Relaxed point defects in Sc3Ti2Ge3 (Cmcm)

Each is one defect in a periodic cell, named by the atoms that it adds and removes. Nearby atoms may have rearranged, and its site needn't be the most stable one. Unless it was free, the lattice is the bulk crystal's, which may come from another functional.

One Sc vacancy (Ge30Sc29Ti20, net moment 20 μB), relaxed in r2SCAN:
79
Lattice="-9.813 -5.8641 0 0 -11.7283 0 0 -23.4566 13.316" pbc="T T T"
Ge -7.849 -10.626 0.551
Ge -3.881 -10.58 0.587
Ge 0 -10.65 0.582
Ge -1.964 -4.762 0.551
Ge -5.932 -4.716 0.587
Ti -3.91 -14.929 1.024
Ti -5.903 -9.065 1.024
Ti 0 -3.22 1.011
Ti -7.921 -14.925 1.126
Ti -1.892 -9.061 1.126
Sc -7.885 -18.35 1.59
Sc -1.928 -12.486 1.59
Sc -5.853 -12.421 1.599
Sc -3.96 -6.557 1.599
Sc 0 -6.57 1.601
Sc -7.825 -21.704 3.329
Ge -5.933 -19.427 3.329
Sc -1.988 -15.839 3.329
Sc -5.791 -15.685 3.329
Ge 0 -13.724 3.329
Ge -3.88 -13.563 3.329
Ge -7.796 -13.438 3.329
Sc -4.022 -9.821 3.329
Ge -2.017 -7.574 3.329
Sc -7.885 -18.35 5.068
Sc -3.96 -18.285 5.059
Sc 0 -18.298 5.057
Sc -1.928 -12.486 5.068
Sc -5.853 -12.421 5.059
Ti -1.892 -20.789 5.532
Ti -7.921 -14.925 5.532
Ti -5.903 -20.794 5.634
Ti -3.91 -14.929 5.634
Ti 0 -14.948 5.647
Ge -7.849 -22.355 6.107
Ge 0 -22.378 6.075
Ge -3.881 -22.308 6.071
Ge -1.964 -16.491 6.107
Ge -5.932 -16.444 6.071
Ge -7.843 -24.591 7.206
Ge -3.906 -24.549 7.217
Ge -5.907 -18.685 7.217
Ge -1.97 -18.727 7.206
Ge 0 -12.849 7.251
Ti 0 -20.263 7.642
Ti -5.876 -26.104 7.682
Ti -1.967 -26.124 7.709
Ti -7.846 -20.26 7.709
Ti -3.937 -20.24 7.682
Sc -7.861 -28.588 8.259
Sc -3.947 -28.61 8.253
Sc -5.866 -22.746 8.253
Sc -1.952 -22.724 8.259
Sc 0 -16.896 8.262
Ge -7.84 -33.388 9.987
Sc -5.875 -31.166 9.987
Ge -5.9 -27.46 9.987
Ge -1.973 -27.524 9.987
Sc -7.838 -25.264 9.987
Sc -3.938 -25.302 9.987
Sc 0 -25.341 9.987
Ge -3.913 -21.596 9.987
Ge 0 -21.565 9.987
Sc -1.975 -19.4 9.987
Sc -5.866 -34.474 11.721
Sc -7.861 -28.588 11.715
Sc -3.947 -28.61 11.721
Sc 0 -28.625 11.712
Sc -1.952 -22.724 11.715
Ti -7.846 -31.988 12.265
Ti -3.937 -31.968 12.292
Ti 0 -31.992 12.332
Ti -5.876 -26.104 12.292
Ti -1.967 -26.124 12.265
Ge 0 -24.577 12.723
Ge -7.843 -36.319 12.768
Ge -3.906 -36.278 12.757
Ge -1.97 -30.455 12.768
Ge -5.907 -30.414 12.757

One Ti vacancy (Ge30Sc30Ti19, net moment 18.1 μB), relaxed in r2SCAN:
79
Lattice="-9.813 -5.8641 0 0 -11.7283 0 0 -23.4566 13.316" pbc="T T T"
Ge 0 -10.649 0.547
Ge -3.901 -10.642 0.56
Ge -7.954 -10.499 0.599
Ge -5.912 -4.778 0.56
Ge -1.859 -4.635 0.599
Ti -3.966 -14.961 1.031
Ti -7.862 -14.941 1.029
Ti -5.847 -9.097 1.031
Ti -1.951 -9.076 1.029
Sc -7.889 -18.368 1.586
Sc -1.924 -12.504 1.586
Sc -5.927 -12.42 1.598
Sc -3.886 -6.556 1.598
Sc 0 -6.601 1.604
Sc -7.902 -21.568 3.305
Ge -5.885 -19.439 3.308
Sc -5.902 -15.769 3.323
Sc -1.911 -15.704 3.305
Ge -7.861 -13.605 3.331
Ge -3.928 -13.575 3.308
Sc 0 -9.958 3.33
Sc -3.911 -9.905 3.323
Ge -1.952 -7.741 3.331
Ge 0 -13.493 3.375
Sc -3.921 -18.311 5.047
Sc 0 -18.299 5.049
Sc -5.892 -12.446 5.047
Sc -7.841 -18.309 5.055
Sc -1.972 -12.445 5.055
Ti -5.888 -20.796 5.605
Ti -1.964 -20.798 5.629
Ti -7.849 -14.934 5.629
Ti -3.925 -14.931 5.605
Ti 0 -14.912 5.621
Ge -7.851 -22.338 6.075
Ge -3.93 -22.343 6.091
Ge 0 -22.336 6.107
Ge -5.883 -16.479 6.091
Ge -1.962 -16.474 6.075
Ge -7.851 -24.561 7.222
Ge -3.931 -24.571 7.214
Ge -5.882 -18.707 7.214
Ge -1.962 -18.697 7.222
Ge 0 -12.836 7.238
Ti -5.893 -26.116 7.695
Ti -1.967 -26.115 7.693
Ti -7.846 -20.251 7.693
Ti -3.92 -20.251 7.695
Ti 0 -20.243 7.708
Sc -7.851 -28.604 8.26
Sc -3.924 -28.606 8.261
Sc -5.889 -22.742 8.261
Sc -1.961 -22.74 8.26
Sc 0 -16.871 8.255
Ge -7.851 -33.341 9.987
Sc -5.875 -31.149 9.98
Ge -5.888 -27.489 9.992
Ge -1.962 -27.477 9.987
Sc -7.849 -25.288 9.996
Sc -3.937 -25.285 9.98
Sc 0 -25.295 9.982
Ge -3.925 -21.625 9.992
Ge 0 -21.617 9.989
Sc -1.964 -19.424 9.996
Sc -5.896 -34.469 11.734
Sc -7.862 -28.627 11.711
Sc -3.917 -28.605 11.734
Sc 0 -28.575 11.748
Sc -1.951 -22.763 11.711
Ti -7.847 -31.993 12.266
Ti -3.905 -31.977 12.285
Ti 0 -31.981 12.284
Ti -5.908 -26.113 12.285
Ti -1.966 -26.128 12.266
Ge 0 -24.645 12.748
Ge -7.859 -36.27 12.778
Ge -3.927 -36.318 12.752
Ge -5.886 -30.454 12.752
Ge -1.954 -30.406 12.778

One Ge vacancy (Ge29Sc30Ti20, net moment 21.1 μB), relaxed in r2SCAN:
79
Lattice="-9.813 -5.8641 0 0 -11.7283 0 0 -23.4566 13.316" pbc="T T T"
Ge -7.872 -10.609 0.55
Ge -3.869 -10.605 0.565
Ge -5.944 -4.741 0.565
Ge -1.941 -4.745 0.55
Ti -3.921 -14.958 1.023
Ti -5.892 -9.094 1.023
Ti 0 -3.129 1.004
Ti -8.044 -15.003 1.05
Ti -1.769 -9.139 1.05
Sc -7.831 -18.317 1.613
Sc -1.982 -12.453 1.613
Sc -5.893 -12.438 1.594
Sc -3.92 -6.574 1.594
Sc 0 -6.609 1.609
Sc -7.844 -21.623 3.321
Ge -5.879 -19.441 3.316
Sc -1.969 -15.758 3.321
Sc -5.905 -15.739 3.317
Ge -3.934 -13.577 3.316
Ge 0 -13.57 3.326
Ge -7.845 -13.542 3.328
Sc -3.908 -9.875 3.317
Ge -1.968 -7.678 3.328
Sc 0 -9.812 3.385
Sc -7.851 -18.298 5.049
Sc -3.927 -18.303 5.047
Sc -5.885 -12.439 5.047
Sc -1.962 -12.434 5.049
Sc 0 -18.304 5.068
Ti -5.891 -20.796 5.618
Ti -1.964 -20.788 5.627
Ti -7.849 -14.924 5.627
Ti -3.922 -14.932 5.618
Ti 0 -14.934 5.62
Ge -7.85 -22.343 6.096
Ge -3.928 -22.341 6.086
Ge 0 -22.341 6.108
Ge -5.884 -16.477 6.086
Ge -1.963 -16.478 6.096
Ge -7.85 -24.568 7.232
Ge -3.926 -24.567 7.22
Ge -5.887 -18.703 7.22
Ge -1.963 -18.704 7.232
Ge 0 -12.842 7.225
Ti -5.884 -26.116 7.69
Ti -1.961 -26.113 7.699
Ti -3.929 -20.251 7.69
Ti 0 -20.253 7.711
Ti -7.852 -20.249 7.699
Sc -7.841 -28.608 8.25
Sc -1.972 -22.744 8.25
Sc -3.918 -28.605 8.264
Sc -5.895 -22.741 8.264
Sc 0 -16.872 8.261
Ge -7.855 -33.335 9.999
Sc -5.885 -31.168 9.995
Ge -5.869 -27.472 9.983
Ge -1.958 -27.471 9.999
Sc -7.856 -25.319 9.997
Sc -3.928 -25.304 9.995
Sc 0 -25.248 10.012
Ge 0 -21.673 9.995
Ge -3.944 -21.607 9.983
Sc -1.957 -19.454 9.997
Sc -7.782 -28.647 11.646
Sc -2.031 -22.783 11.646
Sc -5.895 -34.479 11.73
Sc -3.918 -28.615 11.73
Sc 0 -28.599 11.705
Ti 0 -32.1 12.346
Ti -3.886 -31.988 12.289
Ti -7.933 -31.928 12.286
Ti -5.927 -26.124 12.289
Ti -1.88 -26.064 12.286
Ge -7.888 -36.326 12.775
Ge -3.936 -36.324 12.755
Ge -5.877 -30.46 12.755
Ge -1.925 -30.462 12.775
Ge 0 -24.324 12.835
